Relaxed surfaces of Hf3N4 (Cmcm)

Miller indices refer to the conventional cell with roughly a = 3.1 Å, b = 10.3 Å, c = 10.3 Å. A slab's termination, or an adsorbate's site, needn't be the most stable one. Unless it was free, the lattice is the bulk crystal's, which may come from another functional.

A (001) slab (12 Hf and 16 N atoms), relaxed in r2SCAN:
28
Lattice="3.088 0 0 0 10.3279 0 0 0 25.4222" pbc="T T F"
N 1.544 0.165 7.451
Hf 0 9.315 7.946
N 1.544 7.748 8.67
N 0 2.798 8.97
Hf 1.544 1.521 9.075
Hf 0 6.534 9.547
N 0 10.191 9.871
N 1.544 5.228 10.313
Hf 0 3.692 10.814
Hf 1.544 9.116 10.889
N 0 7.577 11.298
N 1.544 2.286 11.425
Hf 1.544 6.376 12.616
N 1.544 10.071 12.65
Hf 0 1.212 12.806
N 0 4.907 12.773
N 0 7.45 13.997
N 1.544 2.413 14.124
Hf 0 3.952 14.533
Hf 1.544 8.856 14.608
N 0 0.064 15.109
N 1.544 5.027 15.552
Hf 1.544 1.37 15.875
Hf 0 6.685 16.348
N 1.544 7.962 16.452
N 0 2.584 16.753
Hf 1.544 4.151 17.476
N 0 5.329 17.971

A (001) slab (6 Hf and 8 N atoms), relaxed in r2SCAN with the first 6 atoms held:
14
Lattice="3.088 0 0 1.544 5.1639 0 0 0 24.0819" pbc="T T F"
N 3.088 2.798 10.03
N 1.544 0.266 11.371
Hf 1.544 3.961 11.371
N 3.088 2.798 12.711
Hf 1.544 1.355 13.209
N 0 0 13.976
N 1.544 2.447 7.655
Hf 3.088 3.654 8.134
N 1.544 5.098 8.885
Hf 1.544 1.298 9.394
Hf 3.088 3.719 14.725
N 1.544 2.32 15.284
Hf 3.088 0.878 16.042
N 3.088 4.839 16.49

A (023) slab (48 Hf and 64 N atoms), relaxed in r2SCAN:
112
Lattice="6.176 0 0 1.544 18.6714 0 0 0 26.5299" pbc="T T F"
N 1.472 15.26 7.831
N 2.936 18.333 7.817
N 6.035 18.317 7.822
N 2.664 2.64 8.221
N 5.761 2.671 8.165
N 3.178 5.674 8.424
N 6.28 5.702 8.387
Hf 2.921 0.608 8.72
Hf 6.005 0.667 8.674
Hf 2.903 16.525 8.736
Hf 6.173 16.491 8.721
Hf 1.021 3.832 8.796
Hf 4.105 3.802 8.815
N 3.122 8.662 8.777
N 6.219 8.656 8.836
Hf 1.658 6.985 8.867
Hf 4.744 6.951 8.862
Hf 1.517 13.607 9.025
N 6.192 11.673 9.141
Hf 4.659 10.044 9.169
Hf 1.572 10.132 9.162
N 3.111 11.652 9.156
Hf 4.623 13.135 9.558
N 3.152 14.57 9.844
N 6.082 14.567 9.869
N 1.436 17.293 9.979
N 4.525 17.3 10.011
N 1.462 1.113 10.519
N 4.556 1.126 10.494
N 3.081 4.01 10.749
N 6.173 4.004 10.73
N 1.554 6.904 10.936
N 4.717 6.891 10.938
N 1.545 9.912 11.221
N 4.671 9.871 11.239
Hf 6.114 2 11.639
N 4.633 12.843 11.614
Hf 6.085 17.733 11.606
Hf 3.022 2.038 11.651
N 1.569 12.873 11.74
Hf 3.035 17.701 11.68
Hf 6.21 8.189 11.796
Hf 3.094 11.307 11.827
Hf 6.229 11.379 11.819
Hf 1.566 4.92 11.868
Hf 4.66 4.912 11.87
Hf 3.133 7.955 11.931
Hf 3.062 14.489 11.939
Hf 6.195 14.528 11.97
N 1.547 15.915 12.334
N 4.637 15.909 12.368
N 3.031 0.094 12.703
N 6.089 0.094 12.698
N 1.541 2.974 13.033
N 4.576 2.983 13.022
N 3.091 5.834 13.168
N 6.173 5.487 13.362
N 1.547 8.346 13.497
N 4.688 8.338 13.508
N 3.175 11.227 13.832
N 6.233 11.226 13.827
N 3.085 14.077 14.196
N 6.171 14.083 14.162
Hf 6.131 3.365 14.599
Hf 1.57 15.503 14.591
Hf 4.613 15.464 14.56
Hf 6.17 0.014 14.703
Hf 3.054 3.132 14.734
Hf 1.522 6.401 14.662
Hf 4.603 6.409 14.66
Hf 4.579 18.613 14.711
Hf 1.597 12.291 14.85
N 3.063 17.119 14.79
Hf 3.15 9.32 14.89
Hf 6.242 9.283 14.879
Hf 4.723 12.259 14.924
N 6.175 17.149 14.915
N 1.543 1.409 15.309
N 4.593 1.449 15.291
N 1.534 4.417 15.594
N 4.547 4.429 15.592
N 3.091 7.317 15.8
N 6.183 7.311 15.781
N 1.626 10.208 16.011
N 4.708 10.195 16.036
N 6.282 12.692 16.519
N 3.196 12.699 16.551
N 1.48 15.422 16.686
N 4.726 15.425 16.661
Hf 6.185 16.857 16.972
Hf 1.516 1.189 17.368
Hf 4.605 1.276 17.361
N 1.521 18.34 17.374
N 4.616 18.319 17.389
Hf 3.115 16.385 17.504
N 3.045 2.665 17.694
Hf 1.43 4.336 17.663
Hf 4.519 4.37 17.668
Hf 2.067 7.489 17.734
Hf 5.159 7.519 17.715
N 6.142 2.658 17.753
Hf 6.343 10.713 17.81
Hf 1.729 13.467 17.794
Hf 4.635 13.501 17.809
Hf 3.259 10.653 17.856
N 2.984 5.619 18.143
N 6.086 5.647 18.106
N 6.6 8.68 18.309
N 3.503 8.65 18.365
N 1.696 11.659 18.713
N 4.773 11.675 18.708
N 3.16 14.732 18.699

A (130) slab (30 Hf and 40 N atoms), relaxed in r2SCAN:
70
Lattice="6.937 0 0 0 10.4222 0 0 0 26.1384" pbc="T T F"
N 4.018 7.817 7.46
Hf 1.969 7.817 8.016
Hf 4.819 6.047 8.249
N 6.928 6.474 8.214
N 6.928 9.159 8.214
Hf 4.819 9.586 8.249
N 2.693 5.509 8.509
N 2.693 10.124 8.509
Hf 0.8 0.612 8.736
Hf 0.8 4.599 8.736
N 5.496 1.168 8.93
N 5.496 4.043 8.93
N 1.746 2.606 9.166
Hf 3.899 2.606 9.357
N 1.94 7.817 10.02
Hf 6.694 7.817 9.953
N 4.884 6.488 10.335
N 4.884 9.145 10.335
Hf 2.818 5.968 10.555
Hf 2.818 9.665 10.555
N 0.81 0.158 10.761
N 0.81 5.053 10.761
Hf 5.667 0.741 11.002
Hf 5.667 4.471 11.002
N 3.564 1.298 11.189
N 3.564 3.913 11.189
Hf 1.624 2.606 11.413
N 6.454 2.606 11.689
N 6.827 7.817 12.12
Hf 4.695 7.817 12.341
N 2.843 6.469 12.682
N 2.843 9.165 12.682
Hf 0.743 6.01 12.846
Hf 0.743 9.623 12.846
N 5.626 0 13.069
N 5.626 5.211 13.069
Hf 3.573 0.799 13.292
Hf 3.573 4.412 13.292
N 1.473 1.257 13.456
N 1.473 3.954 13.456
Hf 6.558 2.606 13.798
N 4.425 2.606 14.018
N 4.798 7.817 14.449
Hf 2.692 7.817 14.726
N 0.752 6.509 14.949
N 0.752 9.125 14.949
Hf 5.585 5.952 15.137
Hf 5.585 9.682 15.137
N 3.506 5.369 15.378
N 3.506 10.264 15.378
Hf 1.497 0.757 15.584
Hf 1.497 4.454 15.584
N 6.369 1.277 15.803
N 6.369 3.934 15.803
N 2.375 2.606 16.119
Hf 4.559 2.606 16.185
Hf 0.417 7.817 16.782
N 2.57 7.817 16.973
N 5.756 6.379 17.208
N 5.756 9.254 17.208
Hf 3.516 5.823 17.402
Hf 3.516 9.81 17.402
N 1.623 0.298 17.629
N 1.623 4.913 17.629
Hf 6.434 0.836 17.89
N 4.324 1.263 17.924
N 4.324 3.948 17.924
Hf 6.434 4.375 17.89
Hf 2.347 2.606 18.123
N 0.298 2.606 18.678
